Relaxed point defects in Zn2SnO4 (P4122)

Each is one defect in a periodic cell, named by the atoms that it adds and removes. Nearby atoms may have rearranged, and its site needn't be the most stable one. Unless it was free, the lattice is the bulk crystal's, which may come from another functional.

One interstitial O atom (O65Sn16Zn32, charge -1, atomic moments summing to 0.9 μB), loosely relaxed in r2SCAN:
113
Lattice="6.1333 6.1333 -8.6156 6.1333 -6.1333 -8.6156 -6.1333 6.1333 -8.6156" pbc="T T T"
O 6.066 4.607 -23.654
Zn 4.735 6.189 -23.646
O 4.567 3.218 -21.637
O 4.569 6.068 -21.571
O 7.705 3.193 -21.459
Sn 3.07 4.694 -21.534
Zn 6.136 4.765 -21.539
O 2.954 4.577 -19.485
Sn 7.55 3.054 -19.379
O 6.183 4.561 -19.45
O 2.935 1.549 -19.315
O 9.046 1.56 -19.277
O 2.945 7.723 -19.296
Zn 4.572 4.533 -18.294
O 1.938 3.061 -17.356
O 1.582 0.081 -17.265
Zn 6.103 1.331 -17.257
O 7.473 2.843 -17.324
O 1.567 6.198 -17.287
O 1.596 9.063 -17.302
O 4.577 0.008 -17.168
O 10.671 0.13 -17.186
Zn 0.015 1.315 -17.208
Sn 3.124 1.419 -17.243
Sn 9.09 1.423 -17.187
O 4.576 6.17 -17.176
Zn 0.015 7.52 -17.22
Sn 3.08 7.547 -17.229
O 4.637 2.881 -17.145
Zn 1.484 4.565 -16.147
O 3.235 1.553 -15.16
Sn -1.393 3.159 -15.188
O 3.212 7.686 -15.158
O 6.085 1.53 -15.088
O -0.079 1.57 -15.07
O 9.362 1.568 -15.134
Sn 4.733 3.054 -15.084
Zn 4.78 6.099 -15.077
O -0.05 7.737 -15.125
Sn -1.428 9.231 -15.087
O 9.337 -1.563 -14.993
Zn 4.765 -0.012 -15.05
O 3.229 4.542 -14.987
O 6.116 4.548 -15.028
Zn -1.381 6.181 -15.022
O -0.028 4.668 -14.881
Zn 1.569 1.554 -14.008
Zn 7.72 1.572 -13.984
Zn 1.563 7.672 -13.991
O 4.549 -2.956 -13.002
O 4.567 -0.076 -12.968
O -1.571 3.204 -13.04
O 4.584 3.197 -13.005
O 4.585 6.063 -12.961
Sn 3.071 -1.454 -12.919
Zn 6.152 -1.385 -12.934
O 1.577 -0.068 -12.881
O 7.717 -0.055 -12.88
Sn -3.041 4.687 -12.901
Sn 3.086 4.681 -12.927
Zn 6.155 4.746 -12.928
Zn -0.005 4.757 -12.876
O -1.567 6.088 -12.928
O 1.603 6.067 -12.853
O 7.735 -2.945 -12.827
O 1.615 3.181 -12.827
O 7.717 3.208 -12.813
Zn 4.589 1.549 -11.851
Zn -1.537 1.583 -11.879
Zn -1.567 7.714 -11.854
Zn 4.574 7.679 -11.817
O 2.917 -1.587 -10.871
O 6.222 -1.534 -10.898
Zn 1.395 -0.027 -10.769
Zn 7.535 0.018 -10.781
Sn 1.459 3.045 -10.77
Sn 7.574 3.077 -10.752
O -3.189 4.548 -10.829
O 0.074 4.537 -10.812
O 2.942 4.545 -10.848
O 6.208 4.586 -10.794
Zn 1.394 6.119 -10.782
O 0.062 7.66 -10.77
O 6.22 -4.561 -10.72
Sn 7.584 -3.042 -10.735
O 0.077 1.551 -10.718
O 2.948 1.562 -10.678
O 6.203 1.577 -10.711
Zn 4.649 -1.554 -9.679
Zn -1.543 4.528 -9.685
Zn 4.575 4.606 -9.684
O 1.589 0.037 -8.667
O 1.582 2.899 -8.699
O 1.535 6.128 -8.665
Zn 0.014 1.339 -8.613
Sn 3.08 1.422 -8.607
O 5.825 -2.856 -8.48
O 4.6 0.093 -8.543
O -1.562 2.898 -8.517
O 4.55 2.955 -8.532
O 3.724 -2.834 -8.447
Zn 1.644 -1.631 -7.573
Zn 1.558 4.525 -7.523
Zn -4.568 4.577 -7.526
O -0.048 1.547 -6.505
O 3.213 1.605 -6.539
Sn -1.435 3.038 -6.447
O -2.922 4.536 -6.374
O -0.058 4.537 -6.395
O 3.214 -1.491 -6.315
Zn 1.573 1.538 -5.362
O 1.577 -0.074 -4.235
Zn 1.4 0.02 -2.166

One interstitial Zn atom (O64Sn16Zn33, charge +2), loosely relaxed in r2SCAN:
113
Lattice="6.1333 6.1333 -8.6156 6.1333 -6.1333 -8.6156 -6.1333 6.1333 -8.6156" pbc="T T T"
Zn 4.732 6.133 -23.706
O 4.509 3.184 -21.633
Zn 6.097 4.761 -21.567
O 4.526 6.076 -21.614
O 7.664 3.184 -21.505
O 6.122 4.543 -19.481
O 2.887 4.57 -19.469
Sn 7.478 3.03 -19.437
O 6.159 1.512 -19.338
O 2.938 1.585 -19.286
O 9.047 1.605 -19.32
O 2.944 7.693 -19.289
Zn 4.558 4.56 -18.299
O 7.707 2.935 -17.357
O 1.584 0.071 -17.279
O 7.692 0.051 -17.297
O 1.603 2.95 -17.292
O 1.603 9.057 -17.309
O 4.577 0.051 -17.166
O 10.685 0.07 -17.184
Sn 3.096 1.43 -17.214
Zn 6.134 1.363 -17.231
Sn 9.174 1.43 -17.249
O 1.602 6.144 -17.216
O 4.567 6.17 -17.16
Sn 3.093 7.563 -17.219
O 4.564 2.935 -17.106
Zn 1.918 4.415 -16.005
O -0.025 4.565 -15.272
O -0.063 1.572 -15.156
O 9.334 1.587 -15.178
O -0.089 7.689 -15.17
O 3.215 7.698 -15.156
Zn 4.758 -0.019 -15.078
O 6.113 1.514 -15.124
O 3.225 1.605 -15.144
Sn -1.441 3.052 -15.081
Sn -1.469 9.206 -15.076
O 9.304 -1.587 -14.999
Sn 4.793 3.031 -15.025
O 6.15 4.543 -14.984
Zn 4.835 6.122 -15.047
Zn -1.445 6.183 -15.012
O -0.088 10.696 -15.049
O 3.383 4.577 -14.901
Zn 7.717 1.545 -13.991
Zn 1.559 1.567 -14.011
Zn 1.552 7.66 -14.026
O 4.544 -2.903 -12.987
Sn 3.008 -1.437 -12.996
Zn 6.108 -1.389 -12.969
O 4.551 -0.095 -12.952
O -1.507 3.224 -13.029
O 4.607 3.183 -12.958
O -1.522 6.048 -12.982
Sn 9.178 -1.448 -12.933
O 1.524 -0.057 -12.917
O 7.661 -0.085 -12.867
O 1.594 3.229 -12.86
Sn -3.039 4.685 -12.916
Zn 0.03 4.742 -12.882
Sn 3.13 4.696 -12.855
Zn 6.173 4.761 -12.896
O 1.587 6.038 -12.896
O 4.614 6.076 -12.931
O 7.644 -2.908 -12.818
O 7.762 3.185 -12.829
Zn -1.546 1.551 -11.86
Zn -1.578 7.676 -11.856
Zn 4.585 1.527 -11.821
O 2.755 -1.558 -10.95
Sn 7.58 -3.085 -10.765
Zn 1.303 -0.012 -10.801
Zn 7.583 0.049 -10.836
Sn 1.435 3.05 -10.78
Sn 7.606 3.073 -10.771
O -3.168 4.547 -10.85
O 2.932 4.548 -10.819
O 0.071 4.551 -10.813
O 6.225 4.562 -10.798
Zn 1.379 6.112 -10.769
O 6.199 -4.562 -10.692
O 0.052 1.561 -10.725
O 2.922 1.565 -10.692
O 6.227 1.555 -10.678
O 6.167 -1.569 -10.574
Zn 4.231 -1.729 -9.861
Zn -1.532 4.561 -9.67
Zn 4.588 4.587 -9.691
O 1.568 0.038 -8.689
O 1.565 2.909 -8.709
Zn 6.134 -4.797 -8.616
O 4.536 -3.183 -8.555
Zn 6.134 -1.124 -8.614
O 4.536 0.01 -8.636
Zn 0.001 1.363 -8.616
Sn 3.043 1.428 -8.63
Zn 6.133 1.596 -8.616
O -1.561 2.909 -8.523
O 4.532 2.924 -8.537
Zn 1.582 -1.573 -7.551
Zn 1.534 4.561 -7.562
Zn -4.586 4.588 -7.54
O 3.194 1.56 -6.559
O -0.048 1.561 -6.506
Sn -1.432 3.051 -6.452
O 3.25 -1.561 -6.38
O -2.928 4.549 -6.415
O -0.069 4.553 -6.42
Zn 1.551 1.551 -5.372
O 1.612 -0.058 -4.233
Zn -1.555 1.566 -3.222
Zn 1.405 -0.001 -2.142

One interstitial Sn atom (O64Sn17Zn32, charge +4), loosely relaxed in r2SCAN:
113
Lattice="6.1333 6.1333 -8.6156 6.1333 -6.1333 -8.6156 -6.1333 6.1333 -8.6156" pbc="T T T"
Zn 4.768 6.107 -23.721
O 4.513 3.178 -21.632
O 4.537 6.082 -21.631
Zn 6.108 4.794 -21.548
O 7.642 3.274 -21.448
Zn 4.586 7.641 -20.436
O 2.833 4.554 -19.512
Sn 7.477 3.056 -19.392
O 6.105 4.549 -19.449
O 2.946 1.543 -19.309
O 9.043 1.602 -19.315
O 2.897 7.611 -19.299
Zn 4.504 4.54 -18.303
O 1.513 2.912 -17.406
O 7.706 0.056 -17.261
Zn 0.016 1.267 -17.251
Sn 9.186 1.429 -17.257
O 7.769 2.946 -17.336
Sn 3.104 7.552 -17.257
O 1.589 8.997 -17.321
O 4.567 0.039 -17.193
O 10.692 0.084 -17.198
Zn 6.127 1.341 -17.227
Sn 3.083 1.412 -17.235
O 4.542 6.15 -17.161
O 4.538 2.904 -17.149
Sn 0.299 4.486 -17.107
O 1.51 6.112 -17.019
Zn 1.55 10.683 -16.177
Zn 7.707 4.544 -16.122
O 6.066 1.522 -15.157
O -0.068 1.583 -15.163
O 3.198 1.565 -15.174
O 9.324 1.577 -15.203
O 3.12 7.644 -15.167
Zn 4.743 -0.034 -15.123
Sn 4.711 3.028 -15.069
O -0.024 4.563 -15.133
Zn 1.79 5.695 -15.087
O -0.081 7.656 -15.121
Sn -1.454 9.189 -15.075
O -0.07 10.672 -15.051
Sn -1.49 2.995 -14.968
O 6.118 4.504 -15
Zn 4.831 6.066 -15.047
Zn -1.485 6.168 -14.961
O 3.317 4.552 -14.885
Zn 1.564 1.602 -14.014
Zn 7.662 1.563 -14.043
Zn 1.49 7.893 -13.942
Zn 6.134 -1.41 -13.114
O 1.604 6.008 -13.099
O 4.529 -2.92 -13.013
Sn 3.022 -1.404 -12.997
Sn 9.198 -1.444 -12.974
O 4.594 -0.12 -12.966
O 7.66 -0.104 -12.96
O 4.617 3.133 -12.977
O 7.639 -2.917 -12.919
O 1.538 -0.025 -12.911
O -1.523 3.199 -12.948
Sn -3.055 4.679 -12.867
Zn 6.18 4.722 -12.927
O -1.519 6.02 -12.939
O 4.613 6.041 -12.926
O 1.587 3.225 -12.799
O 7.753 3.164 -12.832
Sn 3.179 4.619 -12.811
Zn 0.005 4.717 -12.763
Zn 4.554 7.68 -11.867
Zn 4.595 1.5 -11.848
Zn -1.55 7.673 -11.85
O 2.755 -1.544 -10.952
Zn 7.533 0.033 -10.977
Sn 7.604 -3.184 -10.914
Zn 1.295 -0.016 -10.8
Sn 7.571 3.034 -10.778
O -3.197 4.503 -10.82
O 0.095 4.548 -10.757
O 6.195 4.52 -10.807
O 2.913 4.572 -10.789
O 6.178 -4.592 -10.736
O 0.046 1.542 -10.683
O 2.96 1.538 -10.673
O 6.22 1.496 -10.687
Sn 1.443 3.019 -10.737
Zn 1.394 6.094 -10.69
O 0.069 7.628 -10.735
O 6.207 -1.584 -10.515
Zn 4.18 -1.497 -9.827
Zn -1.549 4.543 -9.656
Zn 4.593 4.56 -9.673
O 1.63 0 -8.672
O 1.594 2.868 -8.685
O -4.549 6.173 -8.682
O 4.704 -0.065 -8.56
Zn 0.022 1.315 -8.596
Sn 3.084 1.401 -8.621
Zn 6.134 1.521 -8.618
O 4.696 -3.008 -8.496
O -1.581 2.88 -8.53
O 4.564 2.881 -8.534
Zn 1.551 4.537 -7.571
O 3.213 1.525 -6.559
O -0.085 1.52 -6.52
Sn -1.466 3.014 -6.468
O -0.097 4.517 -6.498
O -2.946 4.514 -6.417
O 3.203 4.535 -6.413
O 3.249 -1.59 -6.331
Zn 1.537 1.497 -5.423
O 1.598 -0.07 -4.232
Zn 1.362 -0.054 -2.142

One interstitial Sn atom (O64Sn17Zn32, charge +2), loosely relaxed in r2SCAN:
113
Lattice="6.1333 6.1333 -8.6156 6.1333 -6.1333 -8.6156 -6.1333 6.1333 -8.6156" pbc="T T T"
Zn 4.769 6.11 -23.712
O 4.554 3.189 -21.628
O 4.563 6.071 -21.616
Zn 6.127 4.786 -21.535
O 7.673 3.283 -21.423
Zn 4.571 7.643 -20.448
O 2.878 4.525 -19.505
Sn 7.511 3.058 -19.366
O 6.144 4.555 -19.435
O 9.02 1.567 -19.316
O 2.894 7.627 -19.298
Zn 4.529 4.549 -18.299
O 1.609 2.777 -17.466
O 7.687 0.038 -17.261
Sn 3.103 1.358 -17.268
O 7.694 2.911 -17.313
O 1.58 9.036 -17.323
O 4.598 0.014 -17.179
O 10.692 0.042 -17.182
Zn 6.132 1.362 -17.224
Sn 9.177 1.403 -17.234
O 4.547 2.895 -17.163
O 4.555 6.173 -17.169
Sn 3.122 7.601 -17.246
Sn 0.456 4.457 -17.113
O 1.596 6.249 -17.004
Zn 7.682 4.548 -16.153
Zn 1.562 10.684 -16.156
O 9.316 1.531 -15.157
O -0.063 1.583 -15.168
O 3.195 1.557 -15.188
Zn 4.754 -0.024 -15.085
O 6.055 1.539 -15.142
Sn 4.685 3.033 -15.085
Zn 1.699 5.686 -15.077
Zn 4.81 6.091 -15.062
O -0.061 7.667 -15.102
O 3.168 7.699 -15.145
Sn -1.434 9.191 -15.072
Sn -1.501 3.001 -15.008
O 6.083 4.514 -15.017
Zn -1.502 6.153 -15.011
O -0.052 10.679 -15.027
O -0.089 4.577 -14.931
O 3.277 4.571 -14.903
Zn 1.561 1.587 -14.019
Zn 7.665 1.558 -14.034
Zn 1.534 7.911 -13.945
O 1.616 6.043 -13.084
O 7.72 -2.958 -12.959
O 4.52 -2.926 -12.991
Zn 6.129 -1.413 -12.982
Sn 9.214 -1.444 -12.967
O 4.582 -0.079 -12.97
O 7.695 -0.094 -12.955
O 4.589 3.142 -12.99
O -1.583 3.168 -12.963
O -1.562 6.031 -12.958
Sn 3.047 -1.393 -12.944
O 1.552 -0.024 -12.876
Sn -3.07 4.67 -12.896
Zn 6.157 4.711 -12.94
O 4.609 6.051 -12.938
O 1.6 3.218 -12.816
O 7.717 3.166 -12.835
Sn 3.164 4.647 -12.819
Zn -0.021 4.71 -12.824
Zn -1.531 7.666 -11.875
Zn 4.575 1.518 -11.831
Zn 4.546 7.679 -11.849
Sn 7.622 -3.223 -10.956
Zn 7.543 0.013 -10.965
O 2.837 -1.557 -10.882
O 6.238 -1.636 -10.849
Zn 1.325 -0.013 -10.768
Sn 1.426 3.034 -10.757
Sn 7.558 3.031 -10.777
O -3.204 4.496 -10.838
O 6.176 4.509 -10.826
O 0.08 4.562 -10.808
O 2.904 4.573 -10.798
O 6.215 1.491 -10.692
O 0.039 1.555 -10.696
O 2.93 1.575 -10.679
Zn 1.387 6.106 -10.701
O -3.164 7.617 -10.742
O 0.073 7.645 -10.744
Zn 4.342 -1.536 -9.757
Zn -1.553 4.552 -9.691
Zn 4.589 4.557 -9.67
Zn 6.14 -4.874 -8.65
O 1.569 0.034 -8.663
O 1.566 2.91 -8.689
O -4.55 6.132 -8.696
O 4.557 0.067 -8.567
Zn 0.004 1.341 -8.601
Sn 3.046 1.434 -8.613
Zn 6.113 1.499 -8.617
O 4.488 -3.211 -8.511
O -1.562 2.927 -8.518
O 4.564 2.915 -8.526
Zn 1.549 4.552 -7.529
O -0.08 1.536 -6.515
O 3.211 1.557 -6.543
O 3.2 -1.607 -6.358
Sn -1.442 3.042 -6.438
O -2.937 4.531 -6.381
O -0.077 4.539 -6.419
O 3.219 4.54 -6.408
Zn 1.551 1.486 -5.426
O 1.57 -0.093 -4.252
Zn 1.356 -0.074 -2.155
O 0.049 1.507 -2.139

One interstitial Sn atom (O64Sn17Zn32, charge +3, atomic moments summing to 0.8 μB), loosely relaxed in r2SCAN:
113
Lattice="6.1333 6.1333 -8.6156 6.1333 -6.1333 -8.6156 -6.1333 6.1333 -8.6156" pbc="T T T"
Zn 4.761 6.102 -23.725
O 4.52 3.18 -21.632
Zn 6.108 4.796 -21.553
O 4.536 6.081 -21.632
O 7.644 3.274 -21.451
Zn 4.583 7.641 -20.439
O 6.104 4.548 -19.455
O 2.841 4.552 -19.511
Sn 7.479 3.056 -19.393
O 2.955 1.529 -19.312
O 9.037 1.596 -19.323
O 2.9 7.618 -19.302
Zn 4.506 4.543 -18.304
O 1.527 2.889 -17.418
O 7.707 0.057 -17.257
Zn 0.02 1.259 -17.251
Sn 9.19 1.435 -17.261
O 7.747 2.94 -17.336
Sn 3.11 7.559 -17.254
O 1.59 9.006 -17.322
O 4.578 0.036 -17.186
O 10.693 0.073 -17.198
Sn 3.09 1.405 -17.234
Zn 6.132 1.354 -17.224
O 4.541 2.906 -17.151
O 4.55 6.153 -17.163
Sn 0.31 4.481 -17.121
O 1.525 6.135 -17.025
Zn 1.555 10.68 -16.171
Zn 7.699 4.543 -16.128
O 6.067 1.531 -15.153
O -0.066 1.575 -15.165
O 3.198 1.568 -15.171
O 9.323 1.564 -15.197
O 3.138 7.657 -15.162
Zn 4.754 -0.027 -15.111
Sn 4.707 3.033 -15.071
O -0.04 4.561 -15.115
Zn 1.757 5.679 -15.086
O -0.073 7.656 -15.119
Sn -1.448 9.187 -15.074
Sn -1.491 2.991 -14.976
O 6.111 4.511 -14.998
Zn 4.823 6.076 -15.046
Zn -1.486 6.165 -14.968
O -0.066 10.673 -15.049
O 3.31 4.561 -14.886
Zn 1.562 1.605 -14.016
Zn 7.665 1.562 -14.041
Zn 1.511 7.892 -13.948
Zn 6.126 -1.415 -13.071
O 1.602 6.013 -13.095
O 4.533 -2.911 -13.003
Sn 3.02 -1.399 -12.989
Sn 9.196 -1.447 -12.973
O 4.587 -0.109 -12.97
O 7.661 -0.103 -12.96
O 4.613 3.138 -12.976
O 7.652 -2.925 -12.927
O 1.535 -0.021 -12.909
O -1.53 3.197 -12.949
Sn -3.06 4.679 -12.873
Zn 6.175 4.726 -12.927
O -1.524 6.02 -12.942
O 4.612 6.049 -12.925
O 1.586 3.228 -12.801
O 7.748 3.164 -12.832
Sn 3.177 4.629 -12.811
Zn 0 4.717 -12.766
Zn -1.548 7.671 -11.857
Zn 4.556 7.687 -11.861
Zn 4.591 1.503 -11.844
Zn 7.541 0.032 -10.974
Sn 7.61 -3.196 -10.924
O 2.757 -1.542 -10.945
Zn 1.294 -0.016 -10.796
Sn 7.57 3.034 -10.777
O -3.196 4.503 -10.822
O 6.192 4.518 -10.811
O 0.095 4.551 -10.759
O 2.912 4.572 -10.788
O 6.181 -4.606 -10.736
O 0.043 1.544 -10.685
O 2.954 1.545 -10.679
O 6.219 1.495 -10.689
Sn 1.441 3.02 -10.738
Zn 1.394 6.097 -10.685
O 0.066 7.628 -10.738
O 6.208 -1.599 -10.566
Zn 4.183 -1.516 -9.81
Zn -1.55 4.545 -9.658
Zn 4.592 4.556 -9.673
O 1.617 0.002 -8.675
O 1.592 2.873 -8.684
O -4.543 6.163 -8.682
O 4.683 -0.05 -8.564
Zn 0.023 1.319 -8.593
Sn 3.081 1.397 -8.624
Zn 6.133 1.518 -8.618
O 4.659 -3.05 -8.505
O -1.572 2.889 -8.527
O 4.566 2.886 -8.533
Zn 1.55 4.541 -7.563
O 3.213 1.529 -6.556
O -0.08 1.523 -6.518
Sn -1.455 3.022 -6.461
O -0.089 4.526 -6.478
O -2.942 4.519 -6.411
O 3.207 4.535 -6.415
O 3.239 -1.596 -6.336
Zn 1.541 1.497 -5.422
O 1.594 -0.072 -4.233
Zn 1.367 -0.061 -2.14

O in place of one Zn atom (O65Sn16Zn31, charge +2), loosely relaxed in r2SCAN:
112
Lattice="6.1333 6.1333 -8.6156 6.1333 -6.1333 -8.6156 -6.1333 6.1333 -8.6156" pbc="T T T"
O 6.042 4.578 -23.56
Zn 4.744 6.175 -23.501
O 4.53 3.193 -21.592
Sn 3.037 4.679 -21.493
Zn 6.127 4.722 -21.471
O 4.557 6.042 -21.502
O 7.704 3.194 -21.44
Sn 7.55 3.072 -19.375
O 2.888 4.536 -19.441
O 6.181 4.575 -19.426
O 2.859 1.522 -19.283
O 6.192 1.553 -19.298
O 9.091 1.578 -19.285
O 2.945 7.731 -19.311
Zn 4.554 4.603 -18.304
O 7.833 0.083 -17.275
O 7.691 2.948 -17.312
O 1.614 2.98 -17.317
O 1.562 6.224 -17.298
O 1.573 9.081 -17.341
O 11.099 -0.022 -17.163
O 4.433 0.081 -17.19
Zn 6.133 1.36 -17.233
Sn 3.046 1.559 -17.24
Sn 9.224 1.558 -17.226
O 4.578 2.95 -17.154
O 4.573 6.214 -17.177
Zn 0.002 7.529 -17.232
Sn 3.072 7.578 -17.246
Zn 1.588 4.605 -16.175
Zn 1.502 10.486 -15.999
O 9.409 1.523 -15.183
O 3.18 1.577 -15.182
O 6.075 1.552 -15.169
O 3.192 7.742 -15.177
Zn 4.708 0.013 -15.089
Sn -1.341 3.068 -15.121
Sn 4.721 3.073 -15.091
Zn -1.354 6.141 -15.082
Zn 4.751 6.148 -15.094
O -0.053 7.735 -15.133
O 3.165 -1.565 -14.998
O 6.056 -1.531 -15.05
O 9.366 -1.529 -14.974
O -0.012 4.59 -15.019
O 3.227 4.553 -15.007
O 6.093 4.574 -15.041
Sn -1.462 9.197 -15.045
O -0.071 1.516 -14.899
Zn 7.699 1.536 -14.026
Zn 1.561 7.673 -13.996
Zn 1.601 1.561 -13.932
O 4.539 -2.909 -13.032
O 4.551 -0.054 -12.999
O -1.549 3.214 -13.022
O 4.567 3.193 -13.025
Zn 6.144 4.72 -12.996
O -1.559 6.078 -12.983
O 4.577 6.057 -13.013
Sn 3.063 -1.435 -12.906
Zn 6.124 -1.363 -12.933
O 7.694 -0.055 -12.866
O 7.739 3.192 -12.876
Sn 3.075 4.7 -12.943
Zn 0.012 4.768 -12.915
O 7.687 -2.92 -12.826
O 1.56 -0.075 -12.84
O 1.599 3.224 -12.817
O 1.585 6.079 -12.85
Zn 4.578 1.54 -11.853
Zn 4.537 7.694 -11.921
Zn -1.531 1.585 -11.844
Zn -1.565 7.672 -11.828
O -3.231 4.606 -10.875
O 2.973 4.57 -10.851
O 6.229 4.577 -10.909
O 2.911 -1.579 -10.842
O 6.149 -1.542 -10.828
Zn 1.391 0.016 -10.758
Zn 7.493 0.007 -10.766
Sn 1.444 3.091 -10.755
Sn 7.6 3.063 -10.808
O 0.081 4.602 -10.799
Zn 1.427 6.149 -10.76
Sn 7.476 -3.065 -10.728
O 0.076 1.587 -10.703
O 2.946 1.61 -10.673
O 6.192 1.599 -10.717
Zn 4.639 4.367 -9.848
Zn 4.548 -1.529 -9.674
Zn -1.568 4.589 -9.71
O 1.567 0.083 -8.674
O 1.596 2.955 -8.689
O -4.984 6.105 -8.701
O 6.136 -5.37 -8.619
O 4.576 0.09 -8.55
Zn 0.003 1.403 -8.616
Sn 3.068 1.447 -8.603
O 4.52 -3.152 -8.531
O -1.591 2.955 -8.545
O 4.567 2.951 -8.512
Zn 1.588 -1.53 -7.55
Zn 1.569 4.59 -7.524
O -0.068 1.588 -6.53
O 3.195 1.598 -6.538
Sn -1.439 3.09 -6.478
O 3.249 -1.596 -6.407
Zn 1.541 1.587 -5.39
Sn 3.098 -1.456 -4.355
O 1.578 -0.089 -4.344
Zn 1.391 0.041 -2.347
O 0.074 1.516 -2.335

O in place of one Zn atom (O65Sn16Zn31, charge -2), loosely relaxed in r2SCAN:
112
Lattice="6.1333 6.1333 -8.6156 6.1333 -6.1333 -8.6156 -6.1333 6.1333 -8.6156" pbc="T T T"
O 4.535 3.18 -21.632
Zn 6.122 4.823 -21.58
O 7.71 3.211 -21.489
O 4.527 6.016 -21.496
O 2.898 4.547 -19.486
O 6.188 4.572 -19.463
O 6.188 1.566 -19.387
O 9.053 1.589 -19.368
Sn 7.554 3.068 -19.422
O 2.904 1.571 -19.306
O 2.936 7.693 -19.322
Zn 4.54 4.537 -18.341
O 7.698 2.924 -17.368
O 1.744 3.055 -17.363
O 7.71 0.096 -17.325
Zn 6.14 1.401 -17.264
Sn 9.277 1.46 -17.305
O 1.562 6.192 -17.285
Sn 3.065 7.555 -17.257
O 1.567 9.027 -17.336
O 4.587 0.093 -17.2
Sn 2.986 1.422 -17.222
O 4.587 2.909 -17.168
O 4.563 6.18 -17.208
Zn 1.545 10.693 -16.174
Zn 1.538 4.557 -16.147
O 0.486 2.005 -15.569
Zn 10.852 -0.106 -15.291
O 3.296 1.545 -15.158
O 9.354 1.59 -15.219
O 3.206 7.708 -15.187
Zn 4.79 0.006 -15.118
O 6.115 1.57 -15.14
Sn -1.367 3.04 -15.138
Sn 4.734 3.063 -15.117
O 6.094 4.571 -15.055
Zn -1.428 6.118 -15.094
Zn 4.76 6.122 -15.112
O -0.07 7.674 -15.135
Sn -1.447 9.163 -15.065
O 3.218 4.544 -15.008
O -0.078 4.628 -15.014
O -0.06 10.646 -15.028
O -0.331 1.282 -14.421
Zn 1.711 1.582 -13.954
Zn 7.745 1.555 -14.038
Zn 1.555 7.691 -14.017
O 4.561 -2.926 -13.056
O 4.582 -0.072 -12.997
O -1.58 3.242 -13.037
O 4.559 3.195 -13.037
O -1.591 6.092 -12.978
O 4.562 6.059 -13.025
O 7.696 -2.921 -12.853
Sn 3.084 -1.451 -12.95
Sn 9.182 -1.458 -12.923
Zn 6.148 -1.392 -12.945
O 1.613 -0.066 -12.873
O 7.696 -0.061 -12.901
O 7.707 3.188 -12.863
Sn 3.07 4.694 -12.946
Zn -0.026 4.777 -12.933
Zn 6.141 4.752 -12.942
O 1.57 6.07 -12.892
O 1.587 3.218 -12.842
Zn 4.601 1.548 -11.872
Zn -1.551 1.574 -11.915
Zn 4.563 7.69 -11.905
Zn -1.613 7.69 -11.826
O 2.924 -1.575 -10.885
O -3.191 4.506 -10.884
O 6.166 4.509 -10.858
O 2.923 4.552 -10.881
O 6.178 -1.555 -10.847
Zn 1.385 -0.007 -10.791
Zn 7.527 -0.027 -10.78
Sn 1.428 3.077 -10.783
Sn 7.584 3.054 -10.796
O 0.052 4.574 -10.833
Zn 1.379 6.143 -10.783
Sn 7.514 -3.101 -10.741
O 6.206 1.548 -10.732
O 0.066 1.569 -10.742
O 2.937 1.591 -10.707
Zn 4.571 -1.546 -9.716
Zn -1.593 4.619 -9.7
Zn 4.568 4.56 -9.71
O 1.568 0.06 -8.693
O 1.576 2.941 -8.719
O -4.441 6.047 -8.73
O 4.554 0.08 -8.588
Zn -0.008 1.361 -8.648
Sn 3.056 1.447 -8.633
Zn 6.135 1.368 -8.622
O -1.58 2.924 -8.564
O 4.48 6.112 -8.606
O 4.437 -3.087 -8.536
O 4.552 2.912 -8.528
Zn 1.598 -1.59 -7.571
Zn 1.584 4.622 -7.584
O 3.173 1.567 -6.556
O -0.061 1.562 -6.545
Sn -1.428 3.069 -6.502
O -0.046 4.564 -6.453
O 3.207 -1.571 -6.388
O -2.922 4.543 -6.401
O 3.205 4.538 -6.387
Zn 1.529 1.548 -5.349
Sn 3.056 -1.437 -4.323
O 1.551 -0.082 -4.261
O 0.048 1.567 -2.294
Zn 1.206 0.014 -2.031
